Relaxed structures: Si/Si0.90625Sn0.09375 on Si0.3Ge0.7(001)

Each layer is strained to the substrate's lattice, and an alloy is one quasirandom cell.

Bulk Si, strained in its (001) plane (Si), relaxed in r2SCAN+rVV10:
{"group": "I4_1/amd", "origin": 2, "cell": {"a": 3.949, "c": 5.315}, "sites": [["Si", "4a", 0, 0.25, 0.875]]}

Bulk Si0.90625Sn0.09375, strained in its (001) plane (29 Si and 3 Sn atoms), relaxed in r2SCAN+rVV10:
32
Lattice="7.8984 0 0 0 7.8984 0 0 0 10.982" pbc="T T T"
Si 0.022 3.969 0.715
Si 0.043 7.891 0.739
Si 3.913 0.094 0.838
Si 3.928 3.861 0.813
Si 5.942 0.02 2.091
Si 5.941 3.929 2.087
Si 1.957 3.952 2.115
Si 1.958 7.896 2.115
Si 1.956 1.954 3.431
Si 1.974 5.941 3.409
Si 5.922 5.921 3.43
Si 5.942 1.975 3.458
Si 0.02 1.954 4.772
Si 3.927 1.954 4.777
Si 0.037 5.936 4.75
Si 3.909 5.934 4.753
Si 0.132 3.94 6.026
Si 0.023 0 6.12
Si 3.811 3.958 6.057
Si 3.929 7.875 6.149
Sn 5.938 4.034 7.427
Si 5.947 7.818 7.423
Si 1.955 0.012 7.524
Si 1.95 3.931 7.517
Si 1.864 5.923 8.819
Si 1.966 1.97 8.931
Si 6.053 6.048 8.916
Sn 5.915 1.867 9.034
Sn 3.935 5.943 10.311
Si 0.033 5.95 10.315
Si 0.132 1.966 10.42
Si 3.805 1.962 10.43

A superlattice of the two layers (93 Si and 3 Sn atoms), relaxed in r2SCAN:
96
Lattice="7.8984 0 0 0 7.8984 0 0 0 32.4172" pbc="T T T"
Si 3.956 0.005 0.62
Si 3.96 3.95 0.629
Si 7.887 3.959 0.65
Si 7.89 7.894 0.64
Si 5.919 0.002 1.974
Si 1.978 3.955 1.964
Si 5.918 3.951 1.984
Si 1.978 7.897 1.961
Si 1.976 1.976 3.298
Si 5.922 1.975 3.312
Si 1.979 5.926 3.305
Si 5.918 5.928 3.313
Si 0.002 1.975 4.64
Si 3.946 1.975 4.643
Si 0.001 5.926 4.64
Si 3.947 5.926 4.649
Si 0.001 0.001 5.978
Si 3.947 0.002 5.982
Si 0.001 3.95 5.976
Si 3.948 3.949 5.98
Si 1.974 0 7.316
Si 5.924 0.001 7.315
Si 1.974 3.949 7.316
Si 5.924 3.949 7.315
Si 1.974 1.974 8.651
Si 5.924 1.974 8.652
Si 1.974 5.924 8.65
Si 5.924 5.924 8.651
Si 0.001 1.973 9.988
Si 3.948 1.973 9.988
Si 0.001 5.924 9.987
Si 3.948 5.923 9.987
Si 0.003 3.948 11.321
Si 3.947 3.948 11.322
Si 0.002 7.897 11.325
Si 3.948 7.897 11.326
Si 5.925 3.948 12.65
Si 1.974 3.947 12.664
Si 1.974 7.896 12.666
Si 5.925 7.895 12.659
Si 1.974 1.974 14.004
Si 5.925 1.977 13.985
Si 1.973 5.92 14.003
Si 5.926 5.916 13.99
Si 3.96 1.976 15.329
Si 7.888 1.976 15.333
Si 3.957 5.916 15.329
Si 7.892 5.916 15.338
Si 7.882 0 16.664
Si 3.957 3.946 16.673
Si 7.892 3.943 16.683
Si 3.967 7.895 16.653
Si 1.981 0.002 17.951
Si 1.981 3.939 18.005
Si 5.919 3.947 18.033
Si 5.919 7.891 18.029
Si 1.988 1.939 19.316
Si 1.977 5.95 19.288
Si 5.913 1.969 19.373
Si 5.921 5.919 19.386
Si 0.028 1.946 20.653
Si 3.923 1.947 20.712
Si 0.053 5.938 20.668
Si 3.895 5.937 20.678
Si 0.141 3.929 21.934
Si 0.03 0.005 22.036
Si 3.804 3.959 21.985
Si 3.925 7.872 22.084
Si 1.946 3.926 23.447
Sn 5.944 4.03 23.352
Si 5.951 7.821 23.351
Si 1.952 0.016 23.456
Si 1.861 5.923 24.749
Si 1.965 1.97 24.869
Si 6.056 6.05 24.85
Sn 5.915 1.865 24.98
Sn 3.93 5.949 26.252
Si 0.038 5.955 26.254
Si 0.14 1.964 26.367
Si 3.796 1.959 26.38
Si 0.027 3.975 27.636
Si 3.922 3.864 27.741
Si 0.057 7.889 27.679
Si 3.896 0.093 27.786
Si 5.946 0.025 29.007
Si 5.945 3.931 28.999
Si 1.952 3.963 29.055
Si 1.952 7.894 29.109
Si 5.925 5.925 30.332
Si 1.944 1.99 30.402
Si 5.954 1.98 30.372
Si 1.971 5.916 30.411
Si 3.956 1.983 31.695
Si 7.891 1.983 31.747
Si 3.965 5.922 31.706
Si 7.88 5.922 31.714
